Relaxed structures: P21 Te2O5(100) on P-3m1 Mg3Sb2(0001)

1 cell of Te2O5(100) on 2 of Mg3Sb2(0001), with [010] along [11-20]; the film is strained by −0.1% and −2.6% in the plane and +0.8% along its normal. The learned potential PET-MAD placed the film on the substrate, for up to three pairs of terminations. DFT then relaxed up to 6 Å on each side of the interface, with the rest of the substrate held and the rest of the film rigid, and the same atoms of each slab alone.

The interface (24 Mg, 40 O, 16 Sb and 16 Te atoms), relaxed in r2SCAN+rVV10:
96
Lattice="4.5591 0 0 0 7.8965 0 0 0 64" pbc="T T F"
Mg 2.277 1.322 7.52
Mg 4.557 5.27 7.52
Sb 4.557 2.638 8.232
Sb 2.278 6.586 8.232
Mg 0.008 0.003 9.968
Mg 2.287 3.952 9.968
Sb 2.28 1.315 11.556
Sb 0.001 5.263 11.556
Mg 0 2.632 12.562
Mg 2.28 6.58 12.562
Mg 2.28 1.316 14.48
Mg 0 5.264 14.48
Sb 0 2.632 15.485
Sb 2.28 6.58 15.485
Mg 0 0 17.122
Mg 2.28 3.948 17.122
Sb 2.28 1.316 18.76
Sb 0 5.264 18.76
Mg 0 2.632 19.765
Mg 2.28 6.58 19.765
Mg 2.28 1.316 21.683
Mg 0 5.264 21.683
Sb 0 2.632 22.688
Sb 2.28 6.58 22.688
Mg 0 0 24.326
Mg 2.28 3.948 24.326
Sb 2.28 1.316 25.963
Sb 0 5.264 25.963
Mg 0 2.632 26.969
Mg 2.28 6.58 26.969
Mg 2.28 1.316 28.886
Mg 0 5.264 28.886
Sb 0.002 2.659 29.842
Sb 2.287 6.573 29.8
Mg 0.973 0.342 31.791
Mg 2.735 5.17 32.248
Sb 3.261 2.197 32.36
Sb 0.404 6.164 33.646
Mg 0.914 3.065 34.135
O 1.951 1.428 34.898
Mg 2.647 7.45 35.134
O 1.781 3.888 35.777
Te 3.091 2.446 36.13
O 3.852 0.546 36.681
O 2.325 6.491 36.851
Te 0.798 5.356 37.023
O 1.937 1.862 37.663
O 4.124 3.378 37.724
Te 3.315 7.802 38.43
O 1.737 4.461 38.471
O 0.143 6.54 38.561
Te 0.852 2.832 39.001
O 0.029 1.165 39.345
O 2.159 2.415 40.343
O 4.466 3.871 40.309
O 2.318 5.169 41.168
Te 3.119 3.534 41.602
O 4.077 1.944 42.127
Te 1.224 6.576 42.226
O 2.768 7.643 42.221
O 4.261 4.565 42.828
O 1.985 2.993 43.099
Te 3.5 0.981 43.69
O 0.485 7.81 43.695
O 1.794 5.613 43.791
Te 0.84 4.021 44.323
O 0.038 2.388 44.758
O 4.378 5.25 45.428
O 2.105 3.707 45.717
O 2.318 6.573 46.393
Te 3.119 4.939 46.827
O 2.768 1.152 47.446
O 4.077 3.348 47.352
Te 1.224 0.084 47.451
O 4.261 5.97 48.053
O 1.985 4.398 48.324
O 0.485 1.318 48.92
Te 3.5 2.386 48.914
O 1.794 7.018 49.016
Te 0.84 5.426 49.548
O 0.038 3.792 49.983
O 4.373 6.611 50.692
O 2.099 5.104 50.97
O 2.248 7.868 51.585
Te 3.116 6.302 52.097
Te 1.316 1.523 52.633
O 2.964 2.443 52.648
O 4.104 4.757 52.622
O 4.226 7.393 53.332
O 2.019 5.794 53.685
O 0.698 2.856 54.104
O 1.813 0.547 54.205
Te 3.6 3.725 54.197
Te 0.826 6.844 54.799
O 4.432 5.247 55.242
O 1.021 7.384 56.488

The strained slab of P21 Te2O5(100) alone (40 O and 16 Te atoms), relaxed in r2SCAN+rVV10:
56
Lattice="4.5591 0 0 0 7.8965 0 0 0 35.84" pbc="T T F"
O 3.793 2.037 7.04
O 2.085 3.761 8.277
Te 3.16 2.261 8.681
O 3.994 0.572 9.215
Te 1.252 5.285 9.318
O 2.906 6.163 9.398
O 4.257 3.27 9.887
O 1.932 1.676 10.11
O 0.607 6.597 10.823
Te 3.533 7.521 10.814
O 1.784 4.294 10.898
Te 0.85 2.715 11.399
O 4.527 1.148 11.834
O 4.379 3.867 12.549
O 2.101 2.391 12.8
O 2.327 5.182 13.519
Te 3.127 3.547 13.953
O 4.085 1.957 14.478
Te 1.233 6.589 14.577
O 2.777 7.656 14.572
O 4.27 4.578 15.179
O 1.993 3.006 15.451
Te 3.509 0.994 16.041
O 0.494 7.823 16.047
O 1.803 5.626 16.142
Te 0.849 4.034 16.674
O 0.047 2.401 17.11
O 4.386 5.263 17.78
O 2.114 3.72 18.068
O 2.327 6.586 18.744
Te 3.127 4.952 19.178
O 4.085 3.362 19.703
Te 1.233 0.097 19.802
O 2.777 1.165 19.797
O 4.27 5.983 20.404
O 1.993 4.411 20.676
O 0.494 1.331 21.271
Te 3.509 2.399 21.266
O 1.803 7.031 21.367
Te 0.849 5.439 21.899
O 0.047 3.805 22.334
O 4.382 6.624 23.043
O 2.107 5.117 23.321
O 2.257 7.881 23.936
Te 3.125 6.315 24.448
Te 1.325 1.536 24.984
O 2.973 2.456 24.999
O 4.113 4.77 24.973
O 4.235 7.407 25.683
O 2.028 5.808 26.036
O 0.707 2.869 26.455
Te 3.608 3.738 26.548
O 1.822 0.56 26.556
Te 0.834 6.857 27.15
O 4.441 5.261 27.594
O 1.03 7.397 28.839

The interface (24 Mg, 40 O, 16 Sb and 16 Te atoms), relaxed in r2SCAN+rVV10:
96
Lattice="4.5591 0 0 0 7.8965 0 0 0 64" pbc="T T F"
Mg 2.277 1.322 7.5
Mg 4.557 5.27 7.5
Sb 4.557 2.638 8.212
Sb 2.278 6.586 8.212
Mg 0.008 0.003 9.948
Mg 2.287 3.952 9.948
Sb 2.28 1.315 11.537
Sb 0.001 5.263 11.537
Mg 0 2.632 12.543
Mg 2.28 6.58 12.543
Mg 2.28 1.316 14.46
Mg 0 5.264 14.46
Sb 0 2.632 15.466
Sb 2.28 6.58 15.466
Mg 0 0 17.103
Mg 2.28 3.948 17.103
Sb 2.28 1.316 18.741
Sb 0 5.264 18.741
Mg 0 2.632 19.746
Mg 2.28 6.58 19.746
Mg 2.28 1.316 21.663
Mg 0 5.264 21.663
Sb 0 2.632 22.669
Sb 2.28 6.58 22.669
Mg 0 0 24.306
Mg 2.28 3.948 24.306
Sb 2.28 1.316 25.944
Sb 0 5.264 25.944
Mg 0 2.632 26.949
Mg 2.28 6.58 26.949
Mg 2.28 1.316 28.867
Mg 0 5.264 28.867
Sb 0.001 2.636 29.822
Sb 2.272 6.597 29.796
Mg 1.282 4.384 31.832
Mg 3.887 1.173 32.163
Sb 3.62 6.17 32.303
Sb 1.59 2.23 33.709
Mg 1.741 7.29 34.145
O 0.488 6.019 34.824
Mg 3.852 2.46 35.463
O 2.833 7.37 35.837
Te 3.715 5.64 36.092
O 0.069 3.609 36.93
O 3.013 1.759 37.107
Te 1.476 0.673 37.245
O 0.28 6.393 37.535
O 2.589 4.902 37.981
Te 3.912 3.053 38.621
O 2.333 7.506 38.573
O 0.804 1.748 38.754
Te 1.424 5.877 39.091
O 0.513 4.319 39.594
O 0.341 7.034 40.202
O 2.605 5.609 40.566
O 2.887 0.493 41.223
Te 3.688 6.755 41.657
O 0.086 5.165 42.182
Te 1.793 1.9 42.281
O 3.337 2.968 42.276
O 0.271 7.786 42.883
O 2.553 6.214 43.155
Te 4.069 4.202 43.745
O 2.363 0.937 43.846
O 1.054 3.134 43.751
Te 1.409 7.242 44.379
O 0.607 5.609 44.814
O 0.387 0.574 45.484
O 2.674 6.928 45.772
O 2.887 1.898 46.448
Te 3.688 0.263 46.882
O 0.086 6.569 47.407
Te 1.793 3.305 47.506
O 3.337 4.372 47.501
O 0.271 1.294 48.108
O 2.553 7.619 48.38
O 1.054 4.539 48.976
Te 4.069 5.606 48.97
O 2.363 2.342 49.071
Te 1.409 0.75 49.603
O 0.607 7.013 50.039
O 0.404 1.927 50.774
O 2.68 0.425 51.001
O 2.812 3.174 51.732
Te 3.692 1.593 52.164
O 0.08 0.011 52.686
O 3.378 5.65 52.736
Te 1.768 4.662 52.77
O 0.218 2.637 53.467
O 2.53 1.022 53.678
O 1.111 5.983 54.222
Te 4.037 6.923 54.26
O 2.288 3.727 54.371
Te 1.445 2.03 54.906
O 0.345 0.536 55.325
O 2.112 2.238 56.55

The strained slab of P21 Te2O5(100) alone (40 O and 16 Te atoms), relaxed in r2SCAN+rVV10:
56
Lattice="4.5591 0 0 0 7.8965 0 0 0 35.84" pbc="T T F"
O 4.348 5.289 7.036
O 2.641 7.013 8.274
Te 3.715 5.512 8.677
O 4.55 3.825 9.211
Te 1.808 0.64 9.314
O 3.462 1.518 9.395
O 0.253 6.522 9.883
O 2.486 4.927 10.105
O 1.161 1.952 10.819
Te 4.088 2.877 10.811
O 2.339 7.546 10.894
Te 1.405 5.966 11.394
O 0.523 4.4 11.831
O 0.376 7.12 12.545
O 2.656 5.643 12.796
O 2.883 0.537 13.515
Te 3.683 6.799 13.949
O 0.082 5.209 14.474
Te 1.789 1.944 14.573
O 3.333 3.012 14.568
O 0.266 7.83 15.175
O 2.549 6.258 15.447
O 1.05 3.178 16.043
Te 4.065 4.246 16.037
O 2.359 0.981 16.138
Te 1.405 7.286 16.671
O 0.603 5.653 17.106
O 0.383 0.618 17.776
O 2.67 6.972 18.064
O 2.883 1.942 18.74
Te 3.683 0.307 19.174
O 0.082 6.613 19.699
Te 1.789 3.349 19.798
O 3.333 4.416 19.793
O 0.266 1.338 20.4
O 2.549 7.663 20.672
O 1.05 4.583 21.268
Te 4.065 5.651 21.262
O 2.359 2.386 21.363
Te 1.405 0.794 21.895
O 0.603 7.057 22.331
O 0.4 1.971 23.066
O 2.676 0.469 23.293
O 2.808 3.218 24.024
Te 3.688 1.637 24.456
O 0.076 0.055 24.978
O 3.373 5.694 25.028
Te 1.764 4.706 25.062
O 0.214 2.681 25.759
O 2.526 1.065 25.97
O 1.106 6.027 26.514
Te 4.033 6.967 26.552
O 2.284 3.771 26.663
Te 1.441 2.074 27.198
O 0.341 0.58 27.617
O 2.107 2.282 28.842
